Relaxed surfaces of NaPb8Li6Cl24 (C2)

Miller indices refer to the conventional cell with roughly a = 12.8 Å, b = 25.3 Å, c = 14.4 Å, beta = 112.5°. A slab's termination, or an adsorbate's site, needn't be the most stable one. Unless it was free, the lattice is the bulk crystal's, which may come from another functional.

A (100) slab (96 Cl, 24 Li, 4 Na and 32 Pb atoms), relaxed in r2SCAN with the first 60 atoms held:
156
Lattice="14.4595 0 0 0 25.5308 0 0 0 24.8188" pbc="T T F"
Cl 2.177 10.669 10.73
Cl 9.531 23.348 10.733
Cl 2.211 6.556 10.83
Cl 9.474 1.897 10.918
Cl 13.02 12.396 10.885
Cl 5.838 12.901 10.936
Cl 2.279 14.811 10.89
Cl 9.546 15.262 10.948
Cl 9.487 19.299 10.906
Cl 2.31 2.037 10.967
Cl 5.906 4.198 10.961
Cl 13.107 4.291 10.986
Cl 9.578 6.33 10.992
Cl 6.023 8.53 11.047
Cl 13.141 8.729 10.953
Cl 9.966 10.45 10.962
Cl 5.986 16.958 10.985
Cl 13.219 16.999 11.011
Cl 2.307 18.888 10.987
Cl 6.047 21.323 10.976
Cl 12.991 21.351 11.038
Cl 6.062 25.471 11.043
Cl 2.392 23.61 11.087
Cl 13.159 25.419 11.105
Li 8.429 25.31 11.265
Li 8.397 8.304 11.43
Li 1.192 16.877 11.402
Li 8.291 17.274 11.36
Li 1.078 0.035 11.452
Li 1.254 8.638 11.482
Li 5.785 21.404 13.336
Li 5.847 4.112 13.417
Li 5.961 12.801 13.367
Li 13.101 21.069 13.389
Li 13.208 4.508 13.459
Li 13.069 12.545 13.554
Cl 4.647 10.845 13.732
Cl 8.339 12.653 13.714
Cl 1.053 4.193 13.834
Cl 8.279 4.234 13.808
Cl 4.732 6.122 13.832
Cl 0.992 8.558 13.843
Cl 8.507 8.585 13.78
Cl 0.977 12.706 13.776
Cl 8.391 17.056 13.832
Cl 11.92 19.095 13.827
Cl 1.016 21.296 13.771
Cl 1.201 0.135 13.883
Cl 4.76 2.045 13.929
Cl 11.953 2.497 13.871
Cl 12.011 6.533 13.913
Cl 12.025 14.662 13.901
Cl 4.729 14.803 13.852
Cl 1.133 16.964 13.858
Cl 8.358 21.495 13.865
Cl 11.533 23.215 13.857
Cl 8.478 25.161 13.933
Cl 4.828 19.321 13.989
Cl 11.967 10.583 14.086
Cl 4.862 23.434 14.089
Li 8.452 0.014 7.746
Cl 7.147 23.614 7.747
Cl 7.233 2.043 7.839
Cl 14.394 6.341 7.839
Cl 3.459 8.528 7.849
Cl 10.757 16.965 7.831
Li 1.14 25.376 7.842
Cl 3.488 25.499 7.794
Cl 10.787 25.456 7.842
Cl 10.842 4.25 7.918
Li 8.305 8.633 7.877
Cl 10.788 8.713 7.939
Cl 14.033 10.329 7.913
Cl 3.645 12.85 7.938
Cl 14.455 15.298 7.883
Li 8.364 16.84 7.901
Cl 3.531 16.974 7.887
Li 1.244 17.327 7.889
Cl 7.228 18.833 7.875
Cl 0.004 19.305 7.949
Cl 10.936 21.296 7.859
Cl 0.038 1.927 7.951
Cl 3.61 4.233 7.969
Cl 7.302 6.548 8.001
Cl 10.999 12.321 8.019
Cl 7.287 14.751 7.972
Cl 3.476 21.31 8.001
Li 1.139 8.288 8.083
Cl 7.316 10.704 8.088
Cl 0.013 23.391 8.09
Pb 8.433 21.356 9.149
Pb 1.261 13.03 9.215
Pb 4.762 1.91 9.426
Pb 1.185 4.129 9.416
Pb 8.402 4.133 9.427
Pb 11.968 6.275 9.418
Pb 4.725 10.625 9.442
Na 4.762 15.032 9.405
Pb 12.019 15.166 9.443
Pb 4.765 18.888 9.434
Pb 11.967 19.257 9.415
Pb 4.756 23.448 9.405
Na 11.994 23.433 9.38
Pb 11.989 1.747 9.464
Pb 4.749 6.503 9.472
Pb 11.996 10.473 9.457
Pb 1.171 21.378 9.639
Pb 8.314 12.985 9.705
Pb 13.184 0.22 15.114
Pb 5.868 8.613 15.18
Pb 2.29 19.268 15.347
Na 2.277 2.267 15.414
Pb 9.479 2.401 15.376
Pb 2.274 6.122 15.384
Pb 9.532 6.492 15.403
Pb 2.283 10.682 15.414
Na 9.505 10.668 15.439
Pb 9.51 14.513 15.355
Pb 2.277 14.675 15.392
Pb 5.854 16.894 15.403
Pb 13.096 16.899 15.392
Pb 9.53 19.041 15.401
Pb 9.502 23.238 15.361
Pb 2.314 23.39 15.377
Pb 5.778 0.265 15.604
Pb 13.065 8.59 15.67
Cl 7.026 10.626 16.728
Li 5.9 21.054 16.736
Cl 14.182 23.469 16.731
Cl 14.211 1.985 16.847
Cl 3.563 8.544 16.817
Cl 3.429 16.999 16.85
Cl 14.196 19.313 16.818
Cl 10.499 25.086 16.8
Cl 3.394 0.084 16.881
Cl 7.044 2.532 16.936
Li 13.134 4.074 16.918
Cl 3.508 4.209 16.931
Li 5.795 4.562 16.93
Cl 14.271 6.068 16.943
Cl 7.035 6.539 16.87
Cl 7.001 14.693 16.868
Cl 10.657 17.016 16.901
Li 13.193 21.399 16.942
Cl 10.711 21.478 16.88
Cl 7.465 23.095 16.905
Cl 10.742 4.2 16.988
Cl 10.562 8.531 16.959
Li 5.899 12.611 16.977
Cl 3.551 12.734 17.024
Cl 10.711 12.691 16.977
Cl 14.266 14.808 16.979
Cl 7.104 19.106 16.98
Cl 3.58 21.293 16.97
Cl 14.351 10.849 17.072
Li 13.046 12.78 17.072

A (20-1) slab (96 Cl, 24 Li, 4 Na and 32 Pb atoms), relaxed in r2SCAN with the first 54 atoms held:
156
Lattice="18.4863 0 0 0.8563 18.4664 0 0 0 28.8435" pbc="T T F"
Cl 6.958 15.394 12.348
Cl 12.427 0.02 12.444
Cl 18.455 3.422 12.373
Cl 15.719 6.391 12.384
Cl 3.675 9.305 12.43
Cl 10.111 12.275 12.368
Cl 0.698 12.498 12.395
Cl 16.351 15.528 12.449
Cl 9.539 3.251 12.47
Cl 6.365 6.264 12.452
Cl 3.872 18.144 12.547
Cl 12.95 9.346 12.559
Pb 2.743 2.965 12.966
Pb 9.747 15.05 13.213
Pb 15.567 9.094 13.442
Cl 11.988 5.666 13.819
Cl 9.049 8.484 13.834
Cl 5.467 2.32 13.89
Cl 14.854 2.385 13.945
Cl 6.08 11.736 13.917
Cl 2.724 5.428 13.989
Cl 12.446 14.699 14.044
Cl 3.004 14.936 13.962
Cl 19.058 17.684 13.969
Cl 9.217 17.864 13.965
Cl 18.444 8.424 14.063
Cl 15.27 11.923 14.115
Li 7.294 7.012 14.576
Li 1.229 13.116 14.627
Li 13.236 0.672 14.672
Pb 17.438 2.283 14.801
Pb 14.656 5.197 14.801
Na 11.69 8.305 14.801
Pb 9.073 11.046 14.801
Pb 5.869 14.401 14.801
Pb 3.035 17.37 14.801
Li 0.757 6.407 14.929
Li 6.512 0.51 14.974
Li 13.185 12.636 15.025
Cl 11.258 1.563 15.538
Cl 7.91 4.895 15.486
Cl 1.979 1.378 15.632
Cl 5.268 7.845 15.558
Cl 2.256 11.217 15.636
Cl 14.978 17.128 15.613
Cl 5.468 17.288 15.64
Cl 17.456 4.87 15.656
Cl 8.522 14.067 15.684
Cl 17.956 14.244 15.711
Cl 14.312 7.885 15.782
Cl 11.633 10.951 15.767
Pb 10.722 4.468 16.159
Pb 5.042 10.557 16.388
Pb 17.438 16.994 16.635
Cl 9.14 7.933 7.356
Cl 5.538 11.266 7.447
Cl 2.723 14.626 7.466
Cl 18.37 17.535 7.596
Cl 14.461 2.808 7.791
Cl 11.538 5.294 7.805
Cl 13.426 8.288 7.859
Pb 8.08 11.192 8.38
Pb 5.318 14.252 8.46
Pb 17.571 1.593 8.676
Pb 11.216 7.718 8.68
Li 16.879 16.069 8.658
Na 2.467 17.136 8.669
Li 9.926 3.772 8.772
Li 4.294 9.718 8.773
Cl 17.211 13.769 8.946
Cl 14.639 16.764 9.049
Pb 14.575 5.125 9.142
Cl 2.132 10.422 9.078
Cl 10.754 1.65 9.171
Cl 7.905 4.787 9.237
Cl 5.103 7.521 9.18
Cl 8.13 13.658 9.157
Cl 17.148 4.641 9.344
Cl 5.14 16.819 9.29
Cl 1.479 1.212 9.582
Cl 10.811 10.059 9.603
Pb 1.456 13.343 9.658
Pb 13.486 0.998 9.902
Pb 7.494 7.403 10.303
Cl 6.869 0.691 10.719
Cl 6.971 10.327 10.659
Cl 13.607 12.924 10.703
Cl 4.29 13.173 10.711
Cl 1.282 15.887 10.717
Cl 16.281 0.549 10.84
Cl 4.044 3.956 10.754
Cl 1.137 6.875 10.755
Cl 10.81 16.181 10.8
Cl 10.856 6.77 10.932
Cl 16.549 9.974 10.881
Cl 13.416 3.688 11.107
Li 6.179 17.359 11.309
Li 17.824 5.551 11.472
Pb 6.669 3.406 11.633
Na 3.696 6.641 11.639
Pb 1.031 9.454 11.606
Li 12.127 11.285 11.606
Pb 16.339 12.726 11.612
Pb 13.601 15.622 11.614
Pb 9.554 0.471 11.667
Li 18.089 16.966 11.843
Li 4.996 11.157 11.884
Li 11.414 4.46 11.993
Cl 2.235 16.64 17.027
Cl 10.562 7.108 17.061
Cl 16.183 1.34 17.228
Cl 13.424 4.209 17.169
Cl 7.815 10.112 17.216
Cl 7.089 1.033 17.294
Cl 4.801 13.34 17.258
Cl 13.833 13.414 17.306
Cl 1.35 6.838 17.356
Cl 16.56 10.209 17.436
Cl 11.155 16.312 17.424
Cl 4.338 3.957 17.464
Li 2.579 12.801 17.464
Li 8.564 7.958 17.845
Li 9.147 14.98 17.824
Li 14.052 2.075 17.897
Li 2.53 2.374 17.872
Pb 0.777 9.732 18.046
Pb 10.198 0.562 18.054
Li 14.989 8.201 18.054
Pb 16.672 13.072 18.058
Na 13.853 16.203 18.074
Pb 7.206 3.919 18.166
Pb 4.222 6.732 18.194
Cl 7.157 16.061 18.372
Cl 0.534 3.356 18.507
Cl 16.223 6.263 18.633
Cl 9.968 3.524 18.721
Cl 3.719 9.632 18.732
Cl 12.776 0.412 18.888
Cl 16.494 15.849 18.874
Cl 6.987 6.649 18.999
Cl 0.888 12.422 18.958
Cl 10.136 13.552 19.386
Cl 3.568 1.078 19.458
Pb 18.627 5.744 19.625
Cl 13.873 9.455 19.62
Pb 12.83 12.501 19.71
Pb 7.098 18.385 19.72
Li 10.97 15.707 19.916
Li 4.211 3.305 20.068
Li 16.033 10.075 20.096
Cl 18.207 8.947 20.386
Cl 9.878 17.827 20.413
Cl 3.241 5.472 20.466
Cl 13.129 15.068 20.515
Cl 6.459 2.869 20.614
Cl 15.667 12.379 20.55

A (10-1) slab (96 Cl, 24 Li, 4 Na and 32 Pb atoms), relaxed in r2SCAN with the first 42 atoms held:
156
Lattice="15.1978 0 0 0 25.5308 0 0 0 28.7074" pbc="T T F"
Li 11.411 12.801 13.048
Li 3.773 8.304 13.133
Li 3.894 17.274 13.093
Li 11.378 4.112 13.169
Li 11.277 21.404 13.167
Li 3.882 25.31 13.261
Cl 15.115 23.215 14.059
Pb 12.734 8.594 14.179
Pb 5.213 13.016 14.155
Cl 3.499 1.897 14.292
Cl 11.097 2.045 14.337
Cl 11.004 6.122 14.298
Cl 3.375 6.33 14.328
Cl 14.665 10.583 14.254
Cl 6.985 10.669 14.35
Cl 10.873 10.845 14.302
Cl 11.018 14.803 14.313
Cl 3.43 15.262 14.33
Pb 12.918 16.92 14.346
Cl 3.499 19.299 14.31
Cl 11.187 19.321 14.322
Cl 7.254 2.037 14.394
Cl 14.842 2.497 14.377
Pb 5.354 4.155 14.362
Cl 14.772 6.533 14.397
Cl 7.085 6.556 14.386
Cl 14.773 14.662 14.415
Cl 7.174 14.811 14.37
Cl 7.267 18.888 14.409
Cl 14.896 19.095 14.38
Cl 11.286 23.434 14.358
Cl 7.398 23.61 14.405
Pb 5.538 21.359 14.529
Cl 3.607 23.348 14.453
Pb 13.059 0.25 14.553
Cl 3.157 10.45 14.649
Li 14.39 12.545 15.446
Li 6.995 8.638 15.541
Li 6.893 16.877 15.538
Li 14.377 4.508 15.614
Li 14.499 21.069 15.575
Li 6.861 0.035 15.659
Li 8.534 24.703 8.054
Cl 10.688 24 8.327
Cl 11.071 10.009 8.398
Cl 11.1 15.545 8.52
Pb 9.825 21.092 8.59
Cl 8.447 1.422 8.711
Pb 10.34 4.288 8.724
Cl 8.296 6.625 8.725
Li 9.047 8.943 8.671
Pb 9.778 12.92 8.674
Cl 8.142 18.824 8.652
Cl 7.272 22.918 8.714
Cl 7.658 10.868 8.753
Cl 7.673 14.62 8.803
Cl 12.103 6.198 8.878
Li 8.988 16.544 8.895
Cl 11.891 19.438 9.004
Cl 12.092 2.259 9.401
Li 10.58 0.467 9.573
Li 11.678 8.333 9.844
Li 11.526 17.343 9.979
Cl 1.359 22.056 10.295
Cl 13.287 24.993 10.934
Cl 13.546 8.604 11.269
Cl 9.632 21.343 11.347
Cl 1.7 3.986 11.437
Cl 9.617 4.17 11.397
Cl 9.65 8.574 11.373
Cl 9.593 12.902 11.4
Cl 9.524 16.917 11.351
Cl 13.509 17.222 11.379
Pb 7.585 1.902 11.5
Pb 7.658 6.539 11.497
Cl 5.657 8.531 11.529
Cl 13.314 12.726 11.517
Pb 7.469 23.412 11.501
Cl 5.498 25.499 11.503
Pb 14.789 2.446 11.591
Cl 5.674 4.293 11.617
Pb 7.6 10.677 11.563
Cl 5.686 12.868 11.564
Na 7.571 14.931 11.579
Cl 5.664 16.97 11.551
Pb 7.559 18.885 11.585
Cl 13.299 21.496 11.568
Pb 15.028 23.414 11.619
Pb 0.239 6.536 11.72
Na 0.096 10.692 11.669
Pb 0.177 14.488 11.748
Cl 1.949 17.136 11.685
Pb 0.203 19.137 11.697
Cl 5.586 21.256 11.74
Cl 1.509 25.337 11.73
Cl 9.543 25.489 11.712
Cl 13.221 4.599 11.843
Cl 1.97 8.671 11.771
Cl 1.952 12.611 12.004
Cl 1.121 25.377 16.704
Cl 5.05 17.365 16.864
Cl 1.104 21.436 16.937
Pb 2.897 1.722 16.959
Cl 1.125 4.37 17.023
Pb 2.871 6.371 17.011
Cl 12.685 8.491 16.968
Cl 1.564 12.572 16.977
Cl 8.728 12.723 16.996
Pb 2.834 19.301 16.988
Na 2.978 23.457 17.038
Cl 12.585 0.102 17.143
Na 10.7 2.165 17.128
Pb 10.713 6.12 17.122
Cl 4.972 8.731 17.14
Pb 3.243 10.649 17.089
Pb 3.482 15.211 17.116
Cl 12.597 17.058 17.09
Pb 10.671 23.443 17.144
Cl 12.608 4.204 17.157
Pb 10.802 10.646 17.206
Cl 12.774 12.733 17.205
Pb 10.687 14.667 17.208
Pb 10.613 19.304 17.21
Cl 12.615 21.296 17.178
Cl 4.957 25.491 17.191
Cl 8.678 0.137 17.308
Cl 4.763 4.457 17.328
Cl 1.374 16.752 17.27
Cl 8.655 16.935 17.31
Cl 8.621 21.34 17.334
Cl 8.748 4.152 17.357
Cl 8.64 8.578 17.36
Cl 4.726 21.37 17.439
Cl 4.984 12.227 17.773
Cl 1.714 9.291 18.412
Li 6.745 4.578 18.729
Li 6.593 21.098 18.864
Li 7.692 13.232 19.134
Cl 6.18 15.024 19.306
Cl 6.38 6.672 19.703
Li 9.284 3.778 19.813
Cl 6.168 18.963 19.83
Cl 10.598 1.854 19.905
Pb 8.493 0.154 20.034
Cl 11 10.152 19.994
Cl 9.825 14.187 19.996
Pb 7.931 17.053 19.983
Cl 9.975 19.391 19.983
Li 9.225 21.708 20.037
Cl 10.614 23.634 19.955
Cl 10.129 6.058 20.055
Pb 8.446 8.327 20.118
Cl 7.171 2.779 20.187
Cl 7.2 22.774 20.309
Cl 7.583 11.235 20.38
Li 9.738 11.937 20.653
